Relaxed structures: I4mm BaSrTi2O6(110) [perovskite (100)] on Pm-3m BaSnO3(100)

1 cell of BaSrTi2O6(110) on 2 of BaSnO3(100), with [1-1-1] along [011]; the film is strained by +4.6% and +4.0% in the plane and −2.5% along its normal. The learned potential PET-MAD placed the film on the substrate, for up to three pairs of terminations. DFT then relaxed up to 6 Å on each side of the interface, with the rest of the substrate held and the rest of the film rigid, and the same atoms of each slab alone.

The interface (15 Ba, 60 O, 10 Sn, 5 Sr and 10 Ti atoms), relaxed in r2SCAN+rVV10:
100
Lattice="4.1233 4.1233 0 -4.1233 4.1233 0 0 0 51.2" pbc="T T F"
O 2.059 2.06 6.682
O 2.059 6.183 6.682
Ba -4.122 4.122 6.806
Ba 0.001 4.122 6.806
O 0 2.06 8.742
O -2.061 4.122 8.743
O 2.062 4.122 8.743
Sn -2.063 6.183 8.721
O 0 6.183 8.742
Sn 2.061 6.183 8.721
O -2.063 2.062 10.792
O 2.061 2.062 10.792
Ba -0.003 4.12 10.821
Ba 4.121 4.12 10.821
Sn -2.062 2.062 12.855
O 0 2.062 12.855
Sn 2.062 2.062 12.855
O -2.062 4.123 12.855
O 2.062 4.123 12.855
O 0 6.185 12.855
Ba 0 0 14.917
O -2.062 2.062 14.917
O 2.062 2.062 14.917
Ba 0 4.123 14.917
Sn -2.062 2.062 16.979
O 0 2.062 16.979
Sn 2.062 2.062 16.979
O -2.062 4.123 16.979
O 2.062 4.123 16.979
O 0 6.185 16.979
Ba 0 0 19.04
O -2.062 2.062 19.04
O 2.062 2.062 19.04
Ba 0 4.123 19.04
Sn -2.062 2.062 21.099
O 0.001 2.057 21.105
Sn 2.063 2.063 21.099
O -2.061 4.124 21.101
O 2.063 4.124 21.096
O 0.001 6.19 21.092
Ba 0 0.001 23.154
Ba 0 4.123 23.168
O -2.045 6.193 23.154
O 2.05 6.183 23.155
O 0.001 2.087 25.208
Sn 2.059 2.059 25.212
O -2.043 4.124 25.221
O 2.039 4.125 25.238
Sn 2.059 6.181 25.213
O 0.002 6.151 25.254
Sr -0.076 4.035 27.229
Ba 4.083 4.084 27.233
O -1.966 2.144 27.254
O 2.063 2.091 27.252
O 0.079 6.183 29.139
O 0.079 2.047 29.189
O -2.065 4.201 29.17
O 2.06 4.204 29.154
Ti -2.205 6.039 29.166
Ti 1.919 6.044 29.16
O -2.035 2.111 31.076
Sr 3.995 3.996 31.074
Ba -0.072 4.053 31.077
O -1.957 6.275 31.078
Ti 1.919 1.921 32.991
O 0.082 2.054 32.98
O -2.053 4.201 32.999
O 2.072 4.201 32.986
Ti 1.919 6.044 32.993
O 0.081 6.177 33.006
O -1.97 2.142 34.916
O 2.081 2.117 34.916
Sr -0.113 3.993 34.916
Ba 4.05 4.052 34.916
Ti 1.919 1.921 36.839
O -2.052 4.201 36.832
O 2.07 4.201 36.845
Ti 1.919 6.044 36.837
O 0.082 6.177 36.826
O 0.081 2.054 36.852
O -2.042 2.117 38.762
Ba -0.073 4.052 38.762
O -1.97 6.265 38.762
Sr -0.113 8.116 38.762
Ti 1.904 1.906 40.653
O 0.084 2.047 40.655
O -2.073 4.21 40.671
O 2.07 4.212 40.667
Ti 1.911 6.034 40.659
O 0.09 6.187 40.686
O -1.971 2.141 42.601
O 2.086 2.11 42.594
Ba -0.065 8.178 42.679
Sr -0.107 4.015 42.79
Ti 1.922 1.929 44.413
Ti 1.918 6.037 44.413
O 0.132 2.113 44.523
O 2.065 4.245 44.5
O -2.014 4.258 44.511
O 0.127 6.182 44.49

The strained slab of I4mm BaSrTi2O6(110) [perovskite (100)] alone (5 Ba, 30 O, 5 Sr and 10 Ti atoms), relaxed in r2SCAN+rVV10:
50
Lattice="4.1233 4.1233 0 -4.1233 4.1233 0 0 0 30.72" pbc="T T F"
O -1.873 2.16 6.739
O 1.986 2.176 6.731
Ba 4.038 4.044 6.766
Sr -0.061 3.908 7.029
O 0.061 6.155 8.528
O -2.067 4.176 8.605
O 2.065 4.188 8.61
Ti -2.176 6.038 8.581
Ti 1.946 6.053 8.573
O 0.07 2.013 8.696
O -2.058 2.134 10.54
O -1.928 6.28 10.549
Ba -0.059 4.06 10.591
Sr -0.109 8.119 10.572
O 0.091 2.065 12.443
O 2.081 4.212 12.449
Ti 1.929 1.931 12.454
O -2.044 4.212 12.462
Ti 1.928 6.055 12.456
O 0.091 6.187 12.469
O 2.09 2.128 14.379
O -1.961 2.152 14.379
Sr -0.103 4.003 14.379
Ba 4.06 4.063 14.379
Ti 1.928 1.931 16.302
O 0.091 2.064 16.315
O -2.042 4.212 16.295
O 2.079 4.212 16.308
Ti 1.929 6.055 16.3
O 0.091 6.188 16.289
O -2.033 2.128 18.225
Ba -0.064 4.063 18.225
O -1.961 6.275 18.225
Sr -0.103 8.127 18.225
Ti 1.913 1.917 20.116
O 0.094 2.058 20.118
O -2.063 4.22 20.134
O 2.079 4.222 20.13
Ti 1.92 6.044 20.122
O 0.099 6.197 20.149
O 2.095 2.121 22.057
O -1.962 2.151 22.064
Ba -0.056 8.189 22.142
Sr -0.098 4.026 22.253
Ti 1.932 1.94 23.876
Ti 1.927 6.048 23.877
O 0.141 2.123 23.986
O -2.005 4.269 23.974
O 2.074 4.256 23.962
O 0.136 6.193 23.953

The interface (15 Ba, 60 O, 10 Sn, 5 Sr and 10 Ti atoms), relaxed in r2SCAN+rVV10:
100
Lattice="4.1233 4.1233 0 -4.1233 4.1233 0 0 0 51.2" pbc="T T F"
O -0.001 2.059 6.743
O -2.059 4.122 6.743
O 2.064 4.122 6.743
O -0.001 6.182 6.743
Sn 2.06 2.06 6.762
Sn 2.06 6.184 6.762
Ba -0.002 4.12 8.735
Ba -0.002 8.243 8.735
O -2.062 6.184 8.788
O 2.062 6.184 8.788
O 0.001 2.061 10.844
O -2.059 4.122 10.845
O 2.064 4.122 10.845
O 0.001 6.184 10.844
Sn -2.061 6.183 10.85
Sn 2.062 6.183 10.85
Ba 0 0 12.905
O -2.062 2.062 12.905
O 2.062 2.062 12.905
Ba 0 4.123 12.905
Sn -2.062 2.062 14.966
O 0 2.062 14.966
Sn 2.062 2.062 14.966
O -2.062 4.123 14.966
O 2.062 4.123 14.966
O 0 6.185 14.966
Ba 0 0 17.028
O -2.062 2.062 17.028
O 2.062 2.062 17.028
Ba 0 4.123 17.028
Sn -2.062 2.062 19.09
O 0 2.062 19.09
Sn 2.062 2.062 19.09
O -2.062 4.123 19.09
O 2.062 4.123 19.09
O 0 6.185 19.09
Ba 0 0 21.145
O -2.059 2.064 21.148
O 2.061 2.062 21.148
Ba 0 4.123 21.146
O 0 2.054 23.208
Sn 2.061 2.061 23.207
O -2.065 4.123 23.206
O 2.058 4.125 23.202
O 0.001 6.186 23.2
Sn 2.059 6.183 23.207
Ba -0.035 4.09 25.25
Ba 4.094 4.093 25.244
O -2.038 2.089 25.275
O -2.025 6.219 25.271
Ti 1.934 1.937 27.215
O 0.091 2.088 27.22
O -2.036 4.216 27.225
O 2.047 4.206 27.23
Ti 1.923 6.044 27.217
O 0.085 6.167 27.235
O 2.107 2.117 29.128
O -1.96 2.155 29.123
Sr -0.121 4.005 29.113
Ba 4.062 4.062 29.13
O -2.06 4.21 31.042
O 2.072 4.21 31.047
Ti -2.197 6.047 31.045
Ti 1.926 6.046 31.042
O 0.088 6.184 31.031
O 0.087 2.061 31.054
O -2.03 2.126 32.958
Ba -0.06 4.061 32.957
O -1.958 6.274 32.958
Sr -0.1 8.125 32.958
O 0.095 2.063 34.868
O -2.041 4.21 34.887
O 2.084 4.21 34.874
Ti -2.191 6.053 34.879
Ti 1.931 6.053 34.881
O 0.094 6.186 34.894
O 2.094 2.126 36.804
O -1.958 2.15 36.804
Sr -0.1 4.001 36.804
Ba -0.06 8.184 36.803
O 0.094 2.062 38.74
O -2.039 4.21 38.72
O 2.083 4.21 38.733
Ti -2.192 6.053 38.727
Ti 1.932 6.053 38.725
O 0.095 6.186 38.714
O -2.039 2.118 40.637
Ba -0.064 4.055 40.594
O -1.931 6.292 40.627
Sr -0.113 8.117 40.615
O 0.065 2.026 42.517
O -2.082 4.18 42.55
O 2.051 4.183 42.599
Ti -2.188 6.048 42.602
Ti 1.938 6.055 42.607
O 0.062 6.158 42.629
Sr -0.117 3.953 44.143
O -1.902 2.193 44.44
Ba -0.086 8.158 44.42
O 2.058 2.121 44.45

The strained slab of I4mm BaSrTi2O6(110) [perovskite (100)] alone (5 Ba, 30 O, 5 Sr and 10 Ti atoms), relaxed in r2SCAN+rVV10:
50
Lattice="4.1233 4.1233 0 -4.1233 4.1233 0 0 0 30.72" pbc="T T F"
O 0.155 2.142 6.743
Ti 1.947 1.958 6.846
O -1.985 4.289 6.754
O 2.094 4.27 6.766
Ti 1.947 6.061 6.848
O 0.156 6.212 6.776
Sr -0.077 4.048 8.47
Ba -0.034 8.208 8.582
O 2.113 2.137 8.663
O -1.94 2.168 8.656
O 0.105 2.068 10.603
O -2.045 4.229 10.583
O 2.094 4.231 10.589
Ti -2.194 6.052 10.605
Ti 1.937 6.055 10.599
O 0.111 6.21 10.57
O -2.016 2.14 12.496
Ba -0.047 4.075 12.495
O -1.944 6.288 12.496
Sr -0.087 8.139 12.496
O 0.108 2.077 14.406
O -2.027 4.224 14.425
O 2.098 4.225 14.412
Ti -2.178 6.067 14.417
Ti 1.945 6.067 14.419
O 0.107 6.2 14.432
O 2.107 2.14 16.342
O -1.944 2.165 16.342
Sr -0.087 4.016 16.342
Ba -0.047 8.199 16.341
O 0.108 2.077 18.278
O -2.025 4.225 18.258
O 2.096 4.224 18.271
Ti -2.178 6.067 18.265
Ti 1.945 6.067 18.263
O 0.108 6.2 18.252
Ba -0.051 4.069 20.131
O -2.025 2.133 20.175
O -1.918 6.307 20.165
Sr -0.1 8.131 20.153
O 0.078 2.04 22.055
O -2.068 4.195 22.088
O 2.064 4.198 22.137
Ti -2.174 6.062 22.14
Ti 1.951 6.069 22.145
O 0.076 6.172 22.167
Sr -0.104 3.967 23.681
O 2.072 2.136 23.988
O -1.889 2.207 23.978
Ba -0.072 8.173 23.958

The interface (15 Ba, 60 O, 10 Sn, 5 Sr and 10 Ti atoms), relaxed in r2SCAN+rVV10:
100
Lattice="4.1233 4.1233 0 -4.1233 4.1233 0 0 0 51.2" pbc="T T F"
O 2.059 2.06 6.611
O 2.059 6.183 6.611
Ba -4.122 4.122 6.735
Ba 0.001 4.122 6.735
Sn -2.063 6.183 8.649
Sn 2.061 6.183 8.649
O 0 2.06 8.671
O -2.061 4.122 8.671
O 2.062 4.122 8.671
O 0 6.183 8.671
O -2.063 2.062 10.72
O 2.061 2.062 10.72
Ba -0.003 4.12 10.749
Ba 4.121 4.12 10.749
Sn -2.062 2.062 12.783
O 0 2.062 12.783
Sn 2.062 2.062 12.783
O -2.062 4.123 12.783
O 2.062 4.123 12.783
O 0 6.185 12.783
Ba 0 0 14.845
O -2.062 2.062 14.845
O 2.062 2.062 14.845
Ba 0 4.123 14.845
Sn -2.062 2.062 16.907
O 0 2.062 16.907
Sn 2.062 2.062 16.907
O -2.062 4.123 16.907
O 2.062 4.123 16.907
O 0 6.185 16.907
Ba 0 0 18.968
O -2.062 2.062 18.968
O 2.062 2.062 18.968
Ba 0 4.123 18.968
Sn -2.059 2.062 21.026
O 0.002 2.063 21.005
Sn -2.059 6.185 21.023
O 0.002 6.184 21.002
O -2.062 4.124 21.051
O 2.064 4.123 21.05
O 2.063 2.063 23.083
Ba -4.115 4.123 23.1
Ba 0.008 4.125 23.101
O 2.058 6.185 23.091
O 0.001 2.061 24.902
O -0.002 6.187 24.913
Sn -2.037 2.062 25.136
Sn -2.04 6.186 25.123
O -2.111 4.126 25.404
O 2.005 4.124 25.406
O 1.937 2.061 27.23
O 1.905 6.188 27.231
Ti -2.467 4.133 27.392
Ti 1.667 4.097 27.395
O -0.056 4.036 27.536
O 4.055 4.182 27.516
Sr -0.368 2.027 29.175
Ba -0.267 6.154 29.216
O -2.159 4.122 29.257
O 1.992 4.205 29.261
O 1.888 2.143 31.166
Ti -2.39 3.981 31.191
Ti 1.735 3.983 31.184
O -0.089 4.128 31.175
O 4.034 4.112 31.199
O 1.881 6.266 31.174
Ba -0.242 1.994 33.091
O -2.139 4.206 33.092
O 1.912 4.182 33.092
Sr -0.281 6.057 33.092
O 1.903 2.143 35.008
Ti -2.373 3.985 35.013
Ti 1.75 3.985 35.015
O -0.087 4.118 35.028
O 4.036 4.119 35.001
O 1.901 6.266 35.021
Sr -0.281 1.934 36.938
O -2.211 4.182 36.938
O 1.984 4.206 36.938
Ba -0.242 6.117 36.937
O -0.087 4.119 38.847
O 1.901 2.143 38.867
Ti -2.373 3.985 38.861
Ti 1.751 3.985 38.859
O 4.036 4.118 38.874
O 1.903 6.266 38.853
Ba -0.246 1.988 40.727
Sr -0.294 6.049 40.749
O -2.113 4.225 40.76
O 1.903 4.174 40.771
O 1.87 2.116 42.732
Ti -2.369 3.981 42.736
Ti 1.757 3.987 42.741
O 4.007 4.082 42.651
O 1.86 6.236 42.684
O -0.119 4.09 42.763
Sr -0.299 1.885 44.277
O -2.247 4.177 44.584
O 2.04 4.249 44.574
Ba -0.267 6.091 44.553
